Relaxed structures from a DFT study of Sn on Hf's site next to interstitial N in HfO2 (P21/c); on the O site with 3 Hf at 2.04 to 2.14 Å

They can include metastable forms, forms that only their symmetry keeps from distorting, and reference structures, such as a clean host or a free molecule. Many lattices were held, and may come from another functional. Learned potentials proposed many of the starting structures, and made any amorphous part.

A supercell with the defect (47 Hf, 1 N, 96 O and 1 Sn atoms, charge -3), relaxed in r2SCAN:
145
Lattice="-4.2489 10.3633 -5.2169 4.2489 10.3633 5.2169 11.0918 -5.1816 -5.2374" pbc="T T T"
Sn 7.761 5.429 -8.979
O 6.129 6.455 -7.983
N 8.854 6.803 -7.76
O 6.665 3.843 -7.74
O 6.638 9.009 -7.744
O 8.466 0.831 -7.022
O 3.36 6.062 -7.034
O 8.493 11.252 -7.039
Hf 5.094 10.129 -6.752
Hf 5.119 4.99 -6.743
Hf 9.844 5.182 -6.712
Hf 7.333 2.391 -6.309
Hf 7.454 7.478 -6.32
Hf 2.182 7.567 -6.3
O 9.134 3.294 -6.08
O 9.014 -1.711 -6.025
O 3.883 3.504 -6.03
O -1.248 8.714 -5.989
O 3.885 8.656 -6.03
O 9.025 8.739 -5.926
O 8.037 5.537 -5.804
O 10.811 -3.857 -5.425
O 5.671 6.477 -5.361
O 5.746 11.641 -5.36
O 10.851 11.666 -5.351
O 10.864 1.221 -5.343
O 5.745 1.252 -5.331
O 0.607 6.445 -5.332
O 10.808 6.503 -5.315
O 0.631 11.595 -5.316
O 6.172 3.879 -5.117
O 1.098 9.094 -5.11
O 6.206 9.153 -5.138
O 8.05 1.719 -4.409
O 2.941 6.895 -4.422
O 2.959 12.061 -4.419
O 8.046 12.12 -4.426
Hf 9.801 2.786 -4.164
Hf 4.708 7.966 -4.155
Hf 4.645 13.164 -4.15
Hf 9.791 -2.382 -4.137
Hf 4.65 2.814 -4.135
O 7.909 7.246 -4.131
Hf -0.459 8.027 -4.087
Hf 9.759 8.051 -4.072
Hf 9.772 13.195 -4.135
Hf -0.792 12.909 -3.96
Hf 6.998 5.431 -3.853
Hf 6.872 0.22 -3.686
Hf 11.993 0.198 -3.711
Hf 1.756 5.42 -3.691
Hf 11.963 5.397 -3.725
Hf 1.768 10.551 -3.683
Hf 6.884 10.583 -3.732
Hf 11.986 10.602 -3.706
Hf 6.873 15.765 -3.696
O 8.576 -0.888 -3.427
O 3.411 4.247 -3.373
O 8.646 4.295 -3.434
O 3.501 9.47 -3.417
O 8.677 9.656 -3.426
O 3.458 14.663 -3.415
O 8.574 14.666 -3.416
O -1.696 9.419 -3.315
O 5.323 11.698 -2.755
O 5.3 1.327 -2.73
O 10.428 1.323 -2.74
O 0.16 6.507 -2.722
O 5.309 6.49 -2.747
O 10.413 6.519 -2.715
O 0.307 11.652 -2.68
O 10.43 11.724 -2.723
O 5.291 16.883 -2.731
O 5.755 -1.326 -2.49
O 5.77 3.831 -2.521
O 10.928 3.849 -2.491
O 0.649 3.86 -2.544
O 0.704 9.012 -2.526
O 5.83 9.024 -2.526
O 10.906 9.037 -2.473
O 5.775 14.227 -2.516
O 0.661 14.21 -2.444
O 2.595 0.986 -2.08
O 7.614 0.87 -1.809
O 7.62 5.986 -1.825
O 2.485 6.064 -1.807
O 12.728 6.066 -1.83
O 7.615 11.246 -1.819
O 2.571 11.255 -1.801
O 2.509 16.447 -1.824
Hf 4.238 10.124 -1.552
Hf 4.194 -0.184 -1.535
Hf 4.209 4.913 -1.498
Hf 9.335 4.946 -1.528
Hf -0.892 4.955 -1.517
Hf 9.331 10.173 -1.51
Hf -0.874 15.336 -1.498
Hf 4.213 15.343 -1.536
Hf 1.333 2.346 -1.21
Hf 6.447 7.494 -1.151
Hf 6.398 2.386 -1.066
Hf 11.562 2.377 -1.106
Hf 1.284 7.602 -1.103
Hf 11.548 7.556 -1.083
Hf 1.322 12.721 -1.094
Hf 6.446 12.753 -1.123
Hf 1.337 17.93 -1.098
O 8.164 8.619 -0.854
O 8.164 3.442 -0.817
O 13.284 3.477 -0.824
O 3.033 8.647 -0.812
O 3.033 13.845 -0.811
O 2.986 3.465 -0.716
O 4.875 11.624 -0.155
O 4.846 6.43 -0.132
O 9.983 6.428 -0.119
O 0.271 3.897 0.106
O 5.385 3.923 0.085
O 10.476 3.93 0.106
O 5.359 9.075 0.066
O 10.458 9.095 0.125
O 0.271 14.325 0.146
O 5.352 14.296 0.093
O 0.226 19.531 0.111
O 0.267 9.109 0.159
O 2.215 1.277 0.278
O 7.215 12.045 0.693
O 7.176 6.848 0.756
O 2.067 6.903 0.81
O 12.298 6.897 0.792
O 2.072 12.071 0.793
O 2.076 17.262 0.795
Hf 3.781 7.98 1.066
Hf 8.876 7.967 1.065
Hf 3.778 13.184 1.052
Hf 6.012 10.578 1.431
Hf 5.954 5.34 1.491
O 2.598 4.302 1.842
O 7.695 9.436 1.777
O 2.611 9.499 1.794
O 2.593 14.662 1.806
O 4.436 11.684 2.429
O 4.435 6.517 2.484
O 4.929 9.036 2.708
Hf 3.348 10.162 3.673
